Relaxed structures from a DFT study of an O vacancy in a stack of orthorhombic Hf0.5Zr0.5O2 between W(001) electrodes

They can include metastable forms and reference structures, such as a clean host or a free molecule. Learned potentials proposed many of the starting structures, and made any amorphous part.

A periodic cell (Hf30O119W78Zr30, net moment 0.7 μB), relaxed in r2SCAN:
257
Lattice="11.3919 0 0 0.3881 11.6729 0 0.2704 -0.4301 26.0584" pbc="T T T"
W 3.796 3.279 0.031
W 10.186 6.927 0.018
W 9.419 11.434 0.05
W 10.796 2.4 0.053
W 11.212 0.163 1.448
W 8.616 1.986 1.406
W 6.049 3.744 1.39
W 10.483 4.668 1.411
W 7.925 6.439 1.41
W 9.757 9.127 1.436
W 2.749 10.008 1.429
W 4.178 1.078 1.545
W 1.621 2.868 1.457
W 3.539 5.526 1.501
W 0.955 7.373 1.461
W 5.38 8.264 1.509
W 7.195 10.888 1.454
W 2.017 0.601 3.101
W 6.425 1.502 3.052
W 10.836 2.422 3.083
W 3.846 3.309 3.112
W 8.271 4.209 3.077
W 1.276 5.095 3.062
W 5.733 5.994 3.052
W 10.122 6.902 3.083
W 3.158 7.778 3.071
W 7.567 8.677 3.083
W 0.588 9.58 3.096
W 4.972 10.465 3.062
W 9.414 11.373 3.079
W 7.199 10.935 4.539
W 11.238 0.161 4.599
W 4.234 1.054 4.605
W 8.646 1.971 4.576
W 1.668 2.856 4.599
W 6.075 3.757 4.575
W 10.458 4.664 4.601
W 3.499 5.543 4.633
W 7.924 6.457 4.627
W 0.942 7.332 4.621
W 9.792 9.126 4.638
W 2.794 10.03 4.598
W 5.363 8.22 4.651
W 6.481 1.562 6.207
W 10.852 2.42 6.191
W 1.248 5.033 6.205
W 5.715 5.94 6.183
W 3.131 7.776 6.214
W 7.602 8.759 6.236
W 0.644 9.605 6.231
W 4.986 10.435 6.192
W 9.415 11.364 6.175
W 2.043 0.589 6.28
W 3.873 3.326 6.258
W 8.229 4.211 6.257
W 10.115 6.867 6.279
W 7.195 11.016 7.483
W 4.306 1.07 7.589
W 11.113 0.136 7.674
W 8.887 1.955 7.693
W 1.669 2.848 7.664
W 6.023 3.784 7.726
W 10.321 4.63 7.734
W 0.942 7.299 7.698
W 2.897 9.966 7.709
W 3.413 5.577 7.818
W 7.868 6.773 7.818
W 5.376 7.856 7.832
W 10.116 9.094 7.894
O 9.86 0.976 9.335
O 1.911 6.145 9.267
O 4.403 6.845 9.299
O 7.142 11.075 9.393
O 4.4 0.966 9.598
O 0.859 2.428 9.632
Hf 2.354 0.72 9.733
O 6.046 3.38 9.723
O 10.956 4.773 9.733
O 3.167 10.32 9.679
O 9.676 9.715 9.784
Hf 7.728 9.17 9.941
Hf 6.353 1.311 10.225
Hf 9.124 5.949 10.206
Hf 10.256 2.818 10.32
Hf 1.742 4.261 10.282
Hf 5.515 5.28 10.347
Hf 4.28 8.785 10.391
Hf 11.029 11.111 10.535
Hf 0.947 7.479 10.563
O 3.594 4.645 11.219
O 6.081 9.182 11.273
O 1.143 -0.079 11.383
O 2.616 2.165 11.409
O 7.931 2.218 11.416
O 10.535 6.896 11.415
O 11.811 9.256 11.421
O 7.387 5.861 11.464
O 9.386 4.33 11.58
O 2.675 8.11 11.583
O 7.47 11.445 11.649
O 4.957 6.924 11.671
O 10.425 1.323 11.816
O 8.354 8.352 11.832
O 0.447 3.538 11.912
O 1.428 5.881 11.87
O 5.238 1.361 12.061
O 3.98 10.382 12.092
O 5.77 4.15 12.252
O 9.961 10.667 12.283
Zr 4.139 2.939 12.649
Zr 0.983 1.664 12.687
Zr 6.623 7.569 12.732
Zr 2.109 9.96 12.723
Zr 8.529 0.668 12.782
Zr 7.696 3.942 12.756
Zr 3.334 6.288 12.769
Zr 10.144 8.698 12.779
Zr 5.801 11.018 12.767
Zr 11.023 5.206 12.861
O 5.996 9.243 13.948
O 1.103 -0.065 13.965
O 2.652 2.084 13.984
O 3.46 4.593 13.955
O 10.441 6.951 13.993
O 0.595 9.092 14.024
O 7.124 -0.223 14.142
O 7.985 2.314 14.061
O 9.507 4.47 14.088
O 5.056 6.746 14.111
O 2.602 7.304 14.436
O 11.588 2.629 14.464
O 7.786 7.548 14.49
O 4.676 0.23 14.59
O 9.803 0.596 14.586
O 5.285 2.9 14.62
O 7.109 4.98 14.569
O 0.849 5.246 14.552
O 9.547 9.54 14.626
O 3.234 9.878 14.601
Hf 2.778 0.206 15.322
Hf 9.733 2.558 15.328
Hf 1.92 3.628 15.283
Hf 5.204 4.892 15.29
Hf 0.721 7.271 15.319
Hf 4.324 8.329 15.331
Hf 7.628 9.601 15.315
Hf 11.246 10.683 15.274
Hf 6.348 1.345 15.36
Hf 8.789 6.004 15.37
O 2.524 1.91 16.532
O 3.44 4.412 16.517
O 10.38 6.69 16.505
O 5.856 9.085 16.54
O 7.897 2.083 16.612
O 9.403 4.226 16.6
O 4.978 6.584 16.63
O 7.369 11.229 16.626
O 1.376 11.391 16.56
O 0.489 8.909 16.651
O 0.758 3.646 17.002
O 8.302 8.591 17.019
O 10.108 10.682 16.993
O 5.242 1.343 17.116
O 10.369 1.645 17.062
O 5.901 4.016 17.111
O 1.423 6.31 17.071
O 3.191 8.336 17.072
O 3.797 10.986 17.12
O 7.704 5.986 17.231
Zr 11.09 5.152 17.819
Zr 8.675 0.503 17.869
Zr 0.864 1.598 17.878
Zr 4.157 2.9 17.859
Zr 7.767 3.906 17.888
Zr 3.284 6.314 17.871
Zr 6.587 7.571 17.876
Zr 10.139 8.701 17.85
Zr 2.115 9.87 17.942
Zr 5.675 11.019 17.897
O 10.511 6.978 18.984
O 2.665 2.159 19.088
O 9.539 4.51 19.145
O 3.572 4.625 19.073
O 6.022 9.332 19.132
O 7.093 -0.124 19.15
O 1.203 -0.046 19.156
O 8.084 2.315 19.183
O 5.195 6.774 19.266
O 0.629 9.151 19.397
O 9.495 9.829 19.425
O 9.896 0.617 19.516
O 11.587 2.67 19.544
O 5.425 2.985 19.636
O 0.938 5.239 19.567
O 7.911 7.702 19.587
O 3.421 9.845 19.638
O 4.723 0.347 19.676
O 2.765 7.291 19.652
O 7.211 4.899 20.238
Hf 0.799 7.172 20.238
Hf 8.968 6.185 20.334
Hf 7.663 9.736 20.302
Hf 9.752 2.594 20.406
Hf 5.11 4.942 20.438
Hf 2.862 0.138 20.471
Hf 6.431 1.417 20.497
Hf 1.975 3.58 20.483
Hf 4.426 8.336 20.592
Hf 11.193 10.769 20.586
O 10.543 6.762 21.457
O 2.417 1.797 21.557
O 3.445 4.51 21.631
O 8 2.254 21.74
O 6.204 8.978 21.732
O 7.528 11.258 21.651
O 9.623 4.354 21.752
O 1.515 11.122 21.756
O 10.387 1.068 21.877
O 5.012 6.517 21.88
O 10.311 9.644 21.926
O 1.446 6.434 22.027
O 0.645 3.484 22.065
O 5.301 1.431 22.22
O 7.919 6.511 22.17
O 4.133 10.912 22.151
O 3.244 8.265 22.275
Zr 7.662 4.502 22.442
Zr 0.875 1.389 22.775
Zr 11.264 5.339 22.806
Zr 3.185 6.116 23.014
Zr 5.992 11.062 23.006
Zr 6.437 7.449 23.3
Zr 8.953 1.291 23.478
Zr 2.832 9.893 23.536
Zr 5.794 2.725 23.752
O 6.361 5.233 23.936
Zr 10.164 8.954 23.879
O 6.938 0.854 24.032
O 1.579 5.019 24.03
O 8.028 8.553 24.023
O 0.911 9.21 24.008
O 1.892 0.264 24.14
O 8.109 3.263 24.101
O 10.396 6.7 24.108
O 5.176 9.432 24.106
O 9.677 11.053 24.102
O 10.811 2.053 24.174
O 4.022 3.461 24.26
W 5.925 5.755 25.81
W 1.722 4.971 25.932
W 5.139 10.185 25.923
W 6.429 0.735 25.97
W 3.672 7.106 25.989
W 7.778 8.2 26.027
W 0.861 9.172 26.03
W 2.405 0.108 26.05
W 8.407 3.733 26.05

A periodic cell (Hf30O119W78Zr30), relaxed in HSE06:
257
Lattice="11.3919 0 0 0.3881 11.6729 0 0.2704 -0.4301 26.0584" pbc="T T T"
W 8.222 4.267 0.039
W 1.379 5.376 0.027
W 10.168 6.991 0.025
W 10.849 2.403 0.091
W 9.417 11.479 0.051
W 11.232 0.201 1.443
W 8.643 2.029 1.406
W 6.102 3.808 1.429
W 10.496 4.732 1.442
W 7.929 6.52 1.411
W 9.766 9.188 1.429
W 2.762 10.058 1.427
W 7.164 10.975 1.394
W 4.186 1.141 1.522
W 1.673 2.938 1.455
W 3.543 5.568 1.516
W 0.962 7.422 1.473
W 5.391 8.291 1.463
W 6.44 1.559 3.036
W 4.984 10.517 3.038
W 2.044 0.66 3.089
W 10.864 2.473 3.093
W 3.878 3.356 3.102
W 8.292 4.271 3.097
W 1.304 5.145 3.102
W 5.752 6.053 3.051
W 10.135 6.957 3.094
W 3.174 7.827 3.056
W 7.577 8.742 3.069
W 0.61 9.633 3.094
W 9.42 11.428 3.069
W 7.21 10.987 4.503
W 11.254 0.209 4.583
W 4.249 1.098 4.584
W 8.663 2.021 4.569
W 1.689 2.905 4.588
W 6.095 3.802 4.572
W 10.477 4.719 4.606
W 3.519 5.585 4.627
W 7.939 6.516 4.623
W 0.962 7.382 4.614
W 5.376 8.275 4.618
W 9.804 9.182 4.624
W 2.81 10.078 4.583
W 6.488 1.592 6.198
W 10.877 2.464 6.185
W 3.888 3.363 6.247
W 1.269 5.075 6.218
W 5.736 5.979 6.172
W 3.152 7.825 6.194
W 7.61 8.813 6.21
W 0.659 9.649 6.217
W 5.006 10.476 6.181
W 9.424 11.412 6.158
W 2.061 0.629 6.261
W 8.247 4.259 6.264
W 10.138 6.923 6.286
W 7.212 11.045 7.475
W 4.307 1.095 7.571
W 1.688 2.885 7.646
W 11.085 0.165 7.66
W 8.934 2.008 7.686
W 6.028 3.82 7.717
W 10.334 4.68 7.739
W 0.995 7.352 7.676
W 2.932 9.993 7.701
W 3.439 5.602 7.814
W 7.886 6.854 7.811
W 5.389 7.876 7.815
W 10.153 9.15 7.896
O 9.898 1.01 9.334
O 1.916 6.215 9.253
O 4.423 6.867 9.283
O 7.166 11.096 9.381
O 4.395 1.006 9.574
O 0.935 2.478 9.633
Hf 2.365 0.729 9.738
O 6.072 3.386 9.702
O 3.187 10.348 9.669
O 10.979 4.817 9.75
O 9.681 9.712 9.789
Hf 7.731 9.174 9.944
Hf 6.337 1.314 10.236
Hf 1.733 4.351 10.23
Hf 9.097 5.916 10.2
Hf 10.335 2.832 10.304
Hf 5.472 5.256 10.34
Hf 4.252 8.783 10.377
Hf 11.021 11.114 10.531
Hf 0.912 7.506 10.555
O 3.557 4.622 11.252
O 6.061 9.158 11.257
O 1.121 -0.094 11.38
O 10.497 6.893 11.412
O 2.626 2.056 11.486
O 7.877 2.191 11.457
O 7.375 5.835 11.489
O 11.789 9.253 11.453
O 9.386 4.295 11.569
O 2.653 8.114 11.577
O 4.93 6.899 11.666
O 7.44 11.426 11.655
O 10.415 1.333 11.816
O 0.476 3.537 11.911
O 1.403 5.907 11.858
O 8.328 8.364 11.851
O 5.213 1.332 12.058
O 3.965 10.359 12.093
O 5.751 4.1 12.239
O 9.941 10.662 12.273
Zr 0.975 1.645 12.698
Zr 4.118 2.904 12.676
Zr 7.678 3.911 12.738
Zr 6.599 7.555 12.709
Zr 2.099 9.951 12.726
Zr 8.503 0.643 12.783
Zr 11.009 5.189 12.838
Zr 3.315 6.264 12.763
Zr 10.121 8.692 12.779
Zr 5.78 10.998 12.765
O 5.989 9.222 13.937
O 1.102 -0.078 13.96
O 2.625 2.088 14.035
O 3.455 4.583 13.965
O 10.437 6.932 13.988
O 0.576 9.084 14.031
O 7.983 2.291 14.064
O 9.493 4.457 14.068
O 5.039 6.729 14.091
O 7.49 11.429 14.139
O 2.584 7.283 14.422
O 11.572 2.606 14.475
O 0.83 5.218 14.529
O 7.765 7.512 14.469
O 4.652 0.211 14.575
O 9.79 0.564 14.579
O 5.272 2.867 14.606
O 7.096 4.935 14.566
O 9.525 9.513 14.615
O 3.218 9.862 14.586
Hf 2.755 0.19 15.335
Hf 9.724 2.516 15.312
Hf 1.886 3.616 15.317
Hf 5.189 4.857 15.277
Hf 8.763 5.975 15.345
Hf 0.708 7.24 15.302
Hf 4.308 8.31 15.312
Hf 7.611 9.561 15.316
Hf 11.226 10.651 15.284
Hf 6.318 1.305 15.357
O 3.441 4.357 16.528
O 10.347 6.669 16.524
O 5.854 9.022 16.526
O 2.477 1.879 16.593
O 7.888 2.033 16.615
O 9.403 4.187 16.593
O 4.952 6.548 16.601
O 7.326 11.19 16.617
O 1.363 11.344 16.553
O 11.86 8.865 16.661
O 0.71 3.625 17.04
O 1.395 6.244 17.037
O 3.159 8.296 17.044
O 8.295 8.521 17.021
O 10.075 10.622 16.995
O 5.196 1.305 17.106
O 10.345 1.59 17.066
O 5.881 3.95 17.114
O 3.79 10.927 17.096
O 7.657 5.911 17.197
Zr 7.766 3.822 17.808
Zr 11.038 5.153 17.838
Zr 3.262 6.279 17.807
Zr 10.146 8.607 17.844
Zr 8.665 0.435 17.884
Zr 0.81 1.586 17.897
Zr 4.151 2.857 17.902
Zr 6.586 7.516 17.859
Zr 2.113 9.845 17.941
Zr 5.654 10.977 17.896
O 10.539 6.939 19.046
O 7.054 -0.169 19.117
O 1.211 -0.067 19.098
O 3.505 4.613 19.057
O 6.023 9.275 19.09
O 2.628 2.136 19.181
O 8.045 2.281 19.186
O 9.409 4.519 19.166
O 5.18 6.708 19.206
O 0.627 9.105 19.426
O 9.452 9.756 19.379
O 9.852 0.564 19.535
O 0.909 5.19 19.54
O 11.53 2.63 19.597
O 5.409 2.975 19.639
O 2.762 7.27 19.57
O 7.873 7.581 19.632
O 3.437 9.883 19.61
O 4.684 0.343 19.652
Hf 0.877 7.086 20.322
Hf 7.637 9.657 20.273
Hf 2.815 0.142 20.437
Hf 9.657 2.591 20.434
Hf 5.061 4.992 20.389
Hf 6.398 1.353 20.508
Hf 1.946 3.611 20.482
Hf 8.967 6.127 20.494
O 7.083 4.818 20.59
Hf 4.348 8.291 20.6
Hf 11.104 10.644 20.562
O 10.634 6.722 21.517
O 3.623 4.22 21.588
O 7.543 11.205 21.565
O 2.47 1.787 21.714
O 6.133 8.955 21.713
O 1.395 11.224 21.683
O 7.861 2.353 21.811
O 9.575 4.384 21.805
O 10.172 1.162 21.91
O 4.832 6.52 21.875
O 10.213 9.602 21.919
O 1.644 6.044 21.973
O 3.037 8.584 22.047
O 0.606 3.423 22.064
O 5.347 1.298 22.231
O 7.948 6.432 22.325
O 4.096 11.112 22.276
Zr 7.623 4.409 22.642
Zr 0.658 1.397 22.68
Zr 11.312 5.319 22.858
Zr 6.118 10.908 23.015
Zr 3.326 5.368 23.337
Zr 6.364 7.402 23.323
Zr 3.773 1.486 23.515
Zr 2.816 9.892 23.503
Zr 8.858 1.342 23.579
O 6.225 5.26 23.862
O 1.969 0.473 24.029
O 7.916 8.644 23.968
Zr 10.099 9.027 23.973
O 0.873 9.326 24.03
O 7.031 0.565 24.055
O 3.829 3.443 24.094
O 1.508 4.885 24.143
O 10.49 6.727 24.127
O 5.064 9.414 24.083
O 9.844 11.112 24.112
O 10.866 1.939 24.233
O 8.478 3.373 24.18
W 5.846 5.764 25.823
W 6.364 0.876 25.858
W 5.046 10.282 25.882
W 2.426 0.248 26.029
W 4.225 2.894 26.017
W 3.658 7.099 25.979
W 7.8 8.328 26.004
W 0.905 9.23 26.019

A periodic cell (Hf30O119W78Zr30, net moment 1 μB), relaxed in HSE06:
257
Lattice="11.3919 0 0 0.3881 11.6729 0 0.2704 -0.4301 26.0584" pbc="T T T"
W 2.149 0.655 0.002
W 3.916 3.354 0.029
W 8.226 4.218 0.041
W 10.225 6.969 0.026
W 9.491 11.491 0.049
W 10.839 2.4 0.076
W 8.676 2.016 1.429
W 1.702 2.927 1.44
W 10.545 4.726 1.42
W 7.984 6.498 1.434
W 9.812 9.174 1.429
W 2.818 10.071 1.393
W 7.24 10.961 1.427
W 11.277 0.206 1.456
W 4.239 1.138 1.499
W 6.131 3.803 1.456
W 3.601 5.585 1.502
W 1.01 7.42 1.454
W 5.435 8.306 1.516
W 5.031 10.519 3.046
W 2.088 0.654 3.095
W 6.474 1.557 3.053
W 10.897 2.468 3.091
W 3.906 3.362 3.112
W 8.334 4.259 3.108
W 1.338 5.143 3.059
W 5.787 6.049 3.072
W 10.18 6.95 3.091
W 3.212 7.834 3.062
W 7.62 8.729 3.078
W 0.647 9.629 3.099
W 9.463 11.417 3.081
W 7.253 10.984 4.517
W 11.294 0.207 4.586
W 4.286 1.1 4.587
W 8.702 2.022 4.581
W 1.725 2.906 4.58
W 6.13 3.801 4.583
W 10.52 4.717 4.6
W 3.553 5.586 4.625
W 7.983 6.509 4.632
W 1.002 7.379 4.605
W 5.414 8.273 4.64
W 9.849 9.174 4.628
W 2.85 10.079 4.579
W 6.517 1.593 6.206
W 10.913 2.464 6.184
W 1.301 5.077 6.202
W 5.769 5.982 6.182
W 3.188 7.827 6.199
W 7.643 8.813 6.216
W 0.695 9.647 6.224
W 5.042 10.479 6.183
W 9.462 11.41 6.166
W 2.095 0.632 6.268
W 3.918 3.37 6.255
W 8.28 4.261 6.27
W 10.175 6.925 6.287
W 7.245 11.049 7.482
W 4.333 1.098 7.58
W 1.717 2.888 7.645
W 11.121 0.162 7.668
W 8.972 2.012 7.685
W 6.055 3.822 7.724
W 10.366 4.677 7.736
W 1.028 7.351 7.669
W 2.963 10 7.698
W 3.462 5.599 7.819
W 7.917 6.858 7.813
W 5.416 7.869 7.83
W 10.174 9.158 7.899
O 9.925 1.015 9.331
O 1.928 6.226 9.252
O 4.444 6.867 9.294
O 7.189 11.104 9.386
O 4.398 1.008 9.579
O 0.96 2.487 9.632
O 6.086 3.385 9.707
O 10.986 4.821 9.748
O 3.201 10.347 9.67
Hf 2.369 0.725 9.751
O 9.688 9.709 9.79
Hf 7.735 9.172 9.951
Hf 1.737 4.365 10.231
Hf 9.091 5.905 10.204
Hf 6.337 1.311 10.257
Hf 10.357 2.833 10.309
Hf 5.462 5.242 10.358
Hf 4.25 8.776 10.388
Hf 11.02 11.117 10.543
Hf 0.903 7.507 10.556
O 3.546 4.616 11.268
O 6.056 9.151 11.255
O 1.117 -0.1 11.386
O 10.485 6.893 11.394
O 2.622 2.033 11.511
O 7.87 2.184 11.464
O 7.364 5.827 11.483
O 11.781 9.251 11.456
O 9.385 4.285 11.567
O 2.642 8.114 11.578
O 4.918 6.89 11.687
O 7.425 11.422 11.666
O 10.413 1.334 11.816
O 0.48 3.538 11.905
O 1.392 5.91 11.859
O 8.318 8.359 11.851
O 5.204 1.333 12.066
O 3.955 10.348 12.105
O 5.738 4.084 12.234
O 9.931 10.668 12.273
Zr 0.961 1.646 12.716
Zr 4.106 2.9 12.697
Zr 7.666 3.915 12.738
Zr 6.587 7.557 12.724
Zr 2.088 9.947 12.738
Zr 8.491 0.647 12.796
Zr 11.003 5.182 12.847
Zr 3.301 6.266 12.783
Zr 10.107 8.692 12.777
Zr 5.764 11.004 12.78
O 5.975 9.225 13.936
O 1.091 -0.077 13.965
O 3.44 4.586 13.981
O 10.441 6.936 13.957
O 0.555 9.096 14.03
O 7.084 -0.23 14.144
O 2.606 2.088 14.055
O 7.956 2.301 14.067
O 9.471 4.46 14.064
O 5.016 6.738 14.122
O 2.558 7.294 14.422
O 11.543 2.619 14.477
O 7.058 4.947 14.541
O 0.815 5.221 14.543
O 7.759 7.525 14.46
O 4.632 0.212 14.587
O 9.768 0.582 14.581
O 5.244 2.873 14.622
O 9.505 9.519 14.613
O 3.198 9.861 14.607
Hf 2.738 0.192 15.348
Hf 9.681 2.545 15.34
Hf 1.867 3.614 15.327
Hf 5.165 4.859 15.312
Hf 8.734 5.968 15.342
Hf 0.68 7.255 15.301
Hf 4.273 8.301 15.341
Hf 7.588 9.569 15.312
Hf 11.198 10.668 15.279
Hf 6.312 1.323 15.373
O 10.327 6.688 16.48
O 5.823 9.026 16.527
O 1.336 11.352 16.548
O 2.465 1.875 16.611
O 7.865 2.039 16.616
O 9.359 4.22 16.603
O 3.397 4.361 16.554
O 4.902 6.542 16.646
O 11.836 8.885 16.646
O 7.303 11.201 16.608
O 0.698 3.616 17.048
O 8.245 8.557 17.024
O 10.043 10.643 16.991
O 5.174 1.307 17.122
O 10.331 1.606 17.067
O 5.838 3.945 17.13
O 7.624 5.961 17.14
O 1.37 6.271 17.058
O 3.136 8.293 17.084
O 3.757 10.918 17.12
Zr 11.025 5.15 17.795
Zr 10.091 8.648 17.815
Zr 8.625 0.484 17.861
Zr 0.79 1.578 17.916
Zr 4.111 2.851 17.911
Zr 7.692 3.923 17.932
Zr 3.218 6.281 17.89
Zr 6.53 7.512 17.869
Zr 2.069 9.843 17.92
Zr 5.633 10.984 17.88
O 10.438 6.932 18.97
O 7.029 -0.179 19.102
O 1.207 -0.091 19.081
O 9.545 4.435 19.14
O 3.534 4.592 19.091
O 5.933 9.281 19.096
O 2.617 2.118 19.203
O 8.012 2.264 19.192
O 5.097 6.766 19.256
O 0.574 9.113 19.359
O 9.447 9.743 19.413
O 9.838 0.567 19.502
O 11.551 2.574 19.634
O 0.901 5.202 19.557
O 7.834 7.633 19.57
O 4.659 0.275 19.664
O 5.325 2.913 19.721
O 2.682 7.267 19.662
O 3.339 9.831 19.709
O 7.115 4.891 19.793
Hf 0.703 7.139 20.242
Hf 7.601 9.661 20.224
Hf 8.855 6.059 20.335
Hf 9.653 2.576 20.413
Hf 5.099 4.936 20.431
Hf 2.79 0.103 20.47
Hf 6.376 1.331 20.51
Hf 1.939 3.612 20.492
Hf 11.116 10.677 20.526
Hf 4.363 8.291 20.584
O 10.458 6.637 21.434
O 0.978 -0.354 21.608
O 3.382 4.53 21.644
O 7.611 11.172 21.566
O 6.174 8.952 21.701
O 2.521 1.788 21.774
O 7.826 2.284 21.797
O 9.461 4.298 21.764
O 10.172 1.137 21.897
O 4.952 6.514 21.88
O 10.412 9.542 21.932
O 1.355 6.439 22.032
O 0.585 3.451 22.068
O 7.743 6.269 22.071
O 5.303 1.151 22.224
O 3.213 8.26 22.311
O 4.058 10.937 22.309
Zr 7.534 4.297 22.644
Zr 0.66 1.396 22.685
Zr 11.205 5.323 22.828
Zr 3.121 6.183 22.994
Zr 6.149 10.872 22.977
Zr 6.439 7.396 23.312
Zr 8.856 1.287 23.542
Zr 3.735 1.366 23.527
Zr 2.939 9.757 23.751
Zr 10.238 8.98 23.932
O 1.925 0.378 24.046
O 1.588 5.032 24.014
O 6.439 5.368 24.027
O 8.067 8.48 23.981
O 0.964 9.239 24.026
O 7.044 0.523 24.05
O 10.439 6.708 24.105
O 5.313 9.342 24.144
O 9.843 11.051 24.108
O 10.833 1.931 24.219
O 4.18 3.147 24.205
O 8.373 3.271 24.206
W 6.521 0.771 25.914
W 1.807 5.043 25.919
W 5.997 5.825 25.881
W 5.243 10.246 25.919
W 3.698 7.17 25.972
W 7.796 8.205 26.002
W 0.936 9.214 26.05
